Relaxed surfaces of Tl2SeBr2Cl4 (I4/m)

Miller indices refer to the conventional cell with roughly a = 7.3 Å, c = 10.6 Å. A slab's termination, or an adsorbate's site, needn't be the most stable one. Unless it was free, the lattice is the bulk crystal's, which may come from another functional.

A (101) slab (6 Br, 12 Cl, 3 Se and 6 Tl atoms), relaxed in r2SCAN:
27
Lattice="7.0786 0 0 -3.5393 6.2707 0 0 0 29.2122" pbc="T T F"
Br 3.619 4.236 7.241
Cl 1.629 1.143 7.347
Cl 5.292 0.971 7.428
Tl 0.068 4.32 7.773
Se 0.013 0.065 8.686
Cl -1.734 5.426 10.11
Tl 3.511 2.253 10.244
Cl 1.925 5.226 10.197
Br -0.065 2.145 10.279
Br 3.595 0.172 13.11
Cl 5.101 3.374 13.127
Tl 0.027 0.136 13.156
Cl 1.699 3.149 13.309
Se 3.539 2.275 14.606
Cl 5.38 1.402 15.903
Cl 1.978 1.177 16.085
Tl -0.027 4.415 16.056
Br 3.483 4.379 16.102
Br 0.065 2.405 18.933
Tl 3.567 2.298 18.968
Cl 1.615 5.596 19.015
Cl -1.805 5.395 19.102
Se -0.013 4.486 20.526
Tl -0.068 0.231 21.439
Cl 1.786 3.58 21.785
Cl -1.629 3.408 21.865
Br 3.46 0.315 21.971

A (301) slab (10 Br, 20 Cl, 5 Se and 10 Tl atoms), relaxed in r2SCAN with the first 19 atoms held:
45
Lattice="7.0786 0 0 -3.5393 15.9274 0 0 0 27.2939" pbc="T T F"
Se 0 10.094 11.346
Cl 5.04 4.681 11.801
Br 0 12.614 11.921
Tl 3.539 12.617 11.922
Cl 1.646 4.594 12.184
Cl 1.893 9.76 12.81
Tl 0 1.737 13.072
Br 3.539 1.74 13.073
Cl -1.501 9.673 13.192
Se 3.539 4.26 13.647
Cl -2.039 14.775 14.102
Tl 0 6.784 14.222
Br 3.539 6.781 14.221
Cl 1.646 14.688 14.484
Cl 5.432 3.927 15.11
Tl 0 11.831 15.372
Br 3.539 11.834 15.373
Cl 2.039 3.84 15.493
Se 3.539 14.354 15.947
Cl 1.698 0.384 7.333
Cl 5.357 0.361 7.413
Br 3.587 13.406 8.46
Tl 0.111 13.651 8.798
Se 0.055 0.023 8.922
Br 0.043 2.523 9.599
Cl 1.519 10.536 9.556
Tl 3.651 2.083 9.757
Cl -1.899 10.45 9.909
Cl -1.726 15.56 10.65
Br 0.005 7.579 10.795
Cl 1.88 15.532 10.763
Tl 3.6 7.842 11.023
Tl 3.479 0.679 16.271
Br -0.005 0.942 16.499
Cl 1.659 8.916 16.531
Cl -1.813 8.888 16.644
Cl -1.641 13.998 17.385
Tl 3.428 6.438 17.537
Br -0.043 5.998 17.695
Cl 2.021 13.912 17.737
Se -0.055 8.498 18.372
Tl 3.428 10.797 18.496
Br -0.048 11.042 18.833
Cl 1.721 8.16 19.881
Cl -1.698 8.137 19.961

A (112) slab (6 Br, 12 Cl, 3 Se and 6 Tl atoms), relaxed in r2SCAN:
27
Lattice="7.2006 0 0 0 10.0107 0 0 0 25.1899" pbc="T T F"
Br 5.605 9.991 7.173
Cl 1.942 9.999 7.311
Se 0.266 0.001 8.878
Cl 0.222 2.409 8.976
Cl 0.236 7.593 9.023
Tl 4.075 2.254 9.34
Tl 4.05 7.77 9.337
Br 2.075 0.02 10.828
Cl 5.711 0.002 10.759
Br 2.119 4.983 10.791
Cl 5.642 5.012 10.858
Tl 0.35 7.556 12.541
Tl 0.376 2.454 12.649
Cl 3.983 2.584 12.602
Se 3.963 5.005 12.595
Cl 3.943 7.427 12.587
Cl 2.284 4.998 14.332
Br 5.807 5.028 14.399
Cl 2.216 10.009 14.431
Br 5.851 9.991 14.362
Tl 3.876 2.24 15.852
Tl 3.851 7.757 15.85
Cl 0.489 2.418 16.167
Cl 0.504 7.602 16.214
Se 0.46 10.009 16.312
Cl 5.985 0.012 17.879
Br 2.321 0.019 18.017

A (213) slab (10 Br, 20 Cl, 5 Se and 10 Tl atoms), relaxed in r2SCAN with the first 17 atoms held:
45
Lattice="7.2006 0 0 3.4793 15.4411 0 0 0 27.2256" pbc="T T F"
Br 2.105 2.771 11.866
Tl 3.842 10.492 11.863
Cl 5.631 3.024 12
Cl 7.25 10.345 12.033
Cl 4.156 0.065 12.86
Cl 5.774 7.386 12.893
Br 2.1 7.639 13.027
Tl 3.842 15.359 13.03
Se 3.963 2.352 13.613
Tl 7.563 4.786 14.196
Br 9.306 12.506 14.198
Cl 5.631 12.759 14.333
Cl 3.77 4.639 14.366
Cl 2.295 1.68 15.226
Cl 4.156 9.8 15.192
Br 5.821 1.933 15.36
Tl 7.563 9.653 15.362
Br 9.104 14.117 7.172
Cl 5.433 14.236 7.374
Cl 3.826 11.427 8.376
Tl 7.395 11.432 8.855
Se 3.734 13.767 8.866
Br 5.58 8.438 9.523
Cl 7.314 0.655 9.593
Tl 4.051 0.373 9.688
Cl 9.115 8.667 9.651
Cl 7.614 5.745 10.558
Cl 9.174 13.247 10.638
Br 5.533 13.364 10.792
Tl 3.889 5.756 11.048
Se 7.442 8.008 11.21
Se 3.964 12.137 16.015
Tl 7.517 14.389 16.177
Br 5.873 6.781 16.434
Cl 2.232 6.898 16.587
Cl 3.792 14.401 16.667
Tl 3.876 4.331 17.538
Cl 7.813 4.049 17.633
Cl 9.491 11.478 17.575
Br 5.826 11.707 17.703
Se 7.672 6.378 18.36
Tl 4.011 8.713 18.371
Cl 7.579 8.718 18.849
Cl 5.973 5.909 19.852
Br 2.302 6.029 20.054
